Relaxed structures: Pnma SrZnO2(001) on R-3 La4Ti3O12(0001)

3 cells of SrZnO2(001) on 2 of La4Ti3O12(0001), with [100] along [1-210]; the film is strained by −3.9% and −4.2% in the plane and +2.6% along its normal. The learned potential PET-MAD placed the film on the substrate, for up to three pairs of terminations. DFT then relaxed up to 6 Å on each side of the interface, with the rest of the substrate held and the rest of the film rigid, and the same atoms of each slab alone.

The interface (24 La, 120 O, 24 Sr, 18 Ti and 24 Zn atoms), relaxed in r2SCAN+rVV10:
210
Lattice="5.5496 0 0 0 9.6121 0 0 0 61.44" pbc="T T F"
La 0 3.211 6.744
La 2.775 8.017 6.744
O 3.93 0.423 6.774
O 1.173 1.196 6.775
O 3.224 3.193 6.775
O 1.155 5.229 6.774
O 3.948 6.003 6.775
O 0.45 7.999 6.775
Ti 2.774 1.603 7.554
Ti 5.548 6.41 7.554
La 5.548 0.001 8.682
La 2.773 4.807 8.682
O 4.364 2.112 8.894
O 1.534 2.727 8.888
O 5.191 4.768 8.885
O 1.59 6.918 8.894
O 4.309 7.533 8.888
O 2.417 9.574 8.885
Ti 0 3.204 10.026
Ti 2.775 8.01 10.026
O 0.339 1.615 11.079
O 4.009 3.713 11.083
O 1.22 4.294 11.072
O 3.114 6.421 11.079
O 1.234 8.519 11.083
O 3.995 9.1 11.072
La 2.775 1.602 11.179
La 0 6.408 11.179
Ti 0 0 12.362
Ti 2.775 4.806 12.362
O 1.602 0.502 13.178
O 4.314 1.136 13.178
O 2.409 3.168 13.178
O 4.377 5.308 13.178
O 1.539 5.942 13.178
O 5.183 7.974 13.178
La 0 3.204 13.48
La 2.775 8.01 13.48
La 2.775 1.602 15.178
La 0 6.408 15.178
O 0.366 1.638 15.48
O 4.01 3.67 15.48
O 1.173 4.304 15.48
O 3.141 6.444 15.48
O 1.236 8.476 15.48
O 3.948 9.11 15.48
Ti 0 0 16.296
Ti 2.775 4.806 16.296
La 0 3.204 17.479
La 2.775 8.01 17.479
O 1.549 0.525 17.596
O 4.321 1.079 17.596
O 2.454 3.202 17.596
O 4.324 5.331 17.596
O 1.546 5.885 17.596
O 5.229 8.008 17.596
Ti 2.775 1.602 18.676
Ti 0 6.408 18.676
O 3.095 0.002 19.756
O 1.229 2.125 19.756
O 4.001 2.679 19.756
O 0.32 4.808 19.756
O 4.004 6.931 19.756
O 1.226 7.486 19.756
La 0 0 19.873
La 2.775 4.806 19.873
Ti 0 3.204 21.056
Ti 2.775 8.01 21.056
O 5.183 1.566 21.872
O 1.602 3.706 21.872
O 4.314 4.34 21.872
O 2.409 6.372 21.872
O 4.377 8.512 21.872
O 1.539 9.146 21.872
La 2.775 1.602 22.174
La 0 6.408 22.174
La 0 0 23.872
La 2.775 4.806 23.872
O 3.141 0.036 24.174
O 1.236 2.068 24.174
O 3.948 2.702 24.174
O 0.366 4.842 24.174
O 4.01 6.874 24.174
O 1.173 7.508 24.174
Ti 0 3.204 24.99
Ti 2.775 8.01 24.99
O 4.139 4.299 26.101
La 2.761 1.662 26.224
La 5.549 6.354 26.152
O 5.212 1.611 26.326
O 2.435 6.468 26.328
O 4.361 8.517 26.289
O 1.557 9.16 26.302
O 1.365 3.823 26.418
Ti 5.531 0.035 27.363
Ti 2.838 4.771 27.394
O 4.242 5.721 28.285
O 3.1 3.18 28.364
La 2.797 7.924 28.36
O 3.942 0.387 28.464
O 0.405 8.045 28.473
O 1.162 1.106 28.595
O 1.536 5.524 28.728
La 0.034 3.311 28.758
Ti 0.102 6.485 29.839
Ti 2.64 1.694 29.946
O 4.096 7.426 30.273
O 4.365 2.051 30.447
O 1.653 3.052 30.646
O 5.255 4.879 30.638
La 5.335 9.526 30.567
La 3.003 5.056 30.817
O 2.089 0.416 31.141
O 1.178 7.133 31.136
O 3.54 3.348 32.745
O 4.601 0.004 32.789
O 3.55 6.346 32.795
Zn 4.06 1.695 33.497
Sr 1.24 3.202 33.477
Zn 4.078 7.972 33.577
Sr 1.407 -0.001 33.653
Sr 1.264 6.444 33.66
Zn 4.013 4.816 33.805
O 5.502 1.694 34.891
O 5.513 4.802 34.942
O 2.69 1.592 34.994
O 5.493 7.971 34.968
O 2.695 8.062 35.049
O 2.646 4.831 35.192
Sr 4.138 0.033 36.351
Zn 1.298 1.649 36.351
Sr 4.088 3.203 36.402
Sr 4.091 6.439 36.431
Zn 1.309 8.026 36.411
Zn 1.257 4.811 36.455
O 0.998 0.038 37.426
O 0.976 3.2 37.482
O 0.987 6.438 37.486
O 3.818 1.625 38.346
O 3.818 4.829 38.346
O 3.818 8.033 38.346
Zn 3.53 0.023 39.414
Sr 0.718 1.62 39.4
Zn 3.53 3.227 39.414
Sr 0.718 4.824 39.4
Zn 3.53 6.431 39.414
Sr 0.718 8.028 39.4
O 2.13 0.009 40.736
O 2.13 3.213 40.736
O 2.13 6.417 40.736
O 4.904 0.013 40.867
O 4.904 3.216 40.867
O 4.904 6.421 40.867
Zn 0.754 0.023 42.188
Sr 3.492 1.621 42.202
Zn 0.754 3.227 42.188
Sr 3.492 4.825 42.202
Zn 0.754 6.431 42.188
Sr 3.492 8.029 42.202
O 1.044 1.624 43.256
O 1.044 4.828 43.256
O 1.044 8.032 43.256
O 3.77 0.005 44.153
O 3.77 3.209 44.153
O 3.77 6.413 44.153
Sr 1.33 0.009 45.207
Zn 4.066 1.604 45.22
Sr 1.33 3.213 45.207
Zn 4.066 4.808 45.22
Sr 1.33 6.417 45.207
Zn 4.066 8.012 45.22
O 5.468 1.618 46.538
O 5.468 4.822 46.538
O 5.468 8.026 46.538
O 2.695 1.614 46.678
O 2.695 4.818 46.678
O 2.695 8.022 46.678
Sr 4.104 0.008 48.009
Zn 1.291 1.606 47.994
Sr 4.104 3.212 48.009
Zn 1.291 4.81 47.994
Sr 4.104 6.416 48.009
Zn 1.291 8.014 47.994
O 0.994 0.006 49.061
O 0.994 3.21 49.061
O 0.994 6.414 49.061
O 3.817 1.61 49.933
O 3.817 4.814 49.933
O 3.817 8.018 49.933
Zn 3.467 0.008 50.972
Sr 0.637 1.611 51.038
Zn 3.467 3.212 50.972
Sr 0.637 4.815 51.038
Zn 3.467 6.416 50.972
Sr 0.637 8.019 51.038
O 2.068 0.008 52.273
O 2.068 3.212 52.273
O 2.068 6.416 52.273
O 4.785 0.009 52.511
O 4.785 3.213 52.511
O 4.785 6.418 52.511
Sr 3.328 1.611 53.698
Sr 3.328 4.815 53.698
Sr 3.328 8.019 53.698
Zn 0.658 0.009 53.859
Zn 0.658 3.213 53.859
Zn 0.658 6.418 53.859
O 1.077 1.611 54.698
O 1.077 4.815 54.698
O 1.077 8.019 54.698

The strained slab of Pnma SrZnO2(001) alone (48 O, 24 Sr and 24 Zn atoms), relaxed in r2SCAN+rVV10:
96
Lattice="5.5496 0 0 0 9.6121 0 0 0 35.84" pbc="T T F"
O 3.712 0.028 6.929
O 3.712 3.232 6.929
O 3.711 6.436 6.929
Zn 4.161 1.63 7.761
Zn 4.16 4.834 7.761
Zn 4.16 8.038 7.761
Sr 1.489 0.027 7.929
Sr 1.489 3.232 7.928
Sr 1.489 6.435 7.929
O 0.035 1.629 9.106
O 0.035 4.833 9.106
O 0.035 8.037 9.106
O 2.749 1.63 9.352
O 2.749 4.834 9.352
O 2.749 8.038 9.352
Sr 4.18 0.028 10.59
Sr 4.18 3.232 10.59
Sr 4.18 6.436 10.59
Zn 1.353 1.629 10.656
Zn 1.352 4.833 10.656
Zn 1.352 8.037 10.656
O 0.98 0.027 11.687
O 0.98 3.231 11.687
O 0.98 6.435 11.687
O 3.801 1.631 12.559
O 3.801 4.835 12.559
O 3.801 8.04 12.559
Zn 3.513 0.03 13.627
Sr 0.701 1.627 13.613
Zn 3.513 3.234 13.627
Sr 0.701 4.831 13.613
Zn 3.513 6.438 13.627
Sr 0.701 8.035 13.613
O 2.113 0.015 14.948
O 2.113 3.219 14.948
O 2.113 6.423 14.948
O 4.887 0.019 15.08
O 4.887 3.223 15.08
O 4.887 6.427 15.08
Zn 0.737 0.029 16.4
Sr 3.475 1.628 16.415
Zn 0.737 3.233 16.4
Sr 3.475 4.832 16.415
Zn 0.737 6.438 16.4
Sr 3.475 8.036 16.415
O 1.027 1.63 17.469
O 1.027 4.834 17.469
O 1.027 8.038 17.469
O 3.753 0.012 18.366
O 3.753 3.216 18.366
O 3.753 6.42 18.366
Sr 1.313 0.016 19.419
Zn 4.05 1.611 19.433
Sr 1.313 3.22 19.419
Zn 4.05 4.815 19.433
Sr 1.313 6.424 19.419
Zn 4.05 8.019 19.433
O 5.452 1.624 20.751
O 5.452 4.829 20.751
O 5.452 8.033 20.751
O 2.678 1.62 20.89
O 2.678 4.824 20.89
O 2.678 8.028 20.89
Sr 4.088 0.015 22.222
Zn 1.274 1.613 22.207
Sr 4.088 3.219 22.222
Zn 1.274 4.817 22.207
Sr 4.088 6.423 22.222
Zn 1.274 8.021 22.207
O 0.977 0.013 23.274
O 0.977 3.217 23.274
O 0.977 6.421 23.274
O 3.801 1.617 24.146
O 3.801 4.821 24.146
O 3.801 8.025 24.146
Zn 3.45 0.014 25.185
Zn 3.45 3.219 25.185
Zn 3.45 6.423 25.185
Sr 0.62 1.617 25.25
Sr 0.62 4.821 25.25
Sr 0.62 8.025 25.25
O 2.051 0.015 26.486
O 2.051 3.219 26.486
O 2.051 6.423 26.486
O 4.768 0.016 26.724
O 4.768 3.22 26.724
O 4.768 6.424 26.724
Sr 3.311 1.617 27.91
Sr 3.311 4.822 27.91
Sr 3.311 8.026 27.91
Zn 0.641 0.016 28.071
Zn 0.641 3.22 28.071
Zn 0.641 6.424 28.071
O 1.06 1.618 28.911
O 1.06 4.822 28.911
O 1.06 8.026 28.911
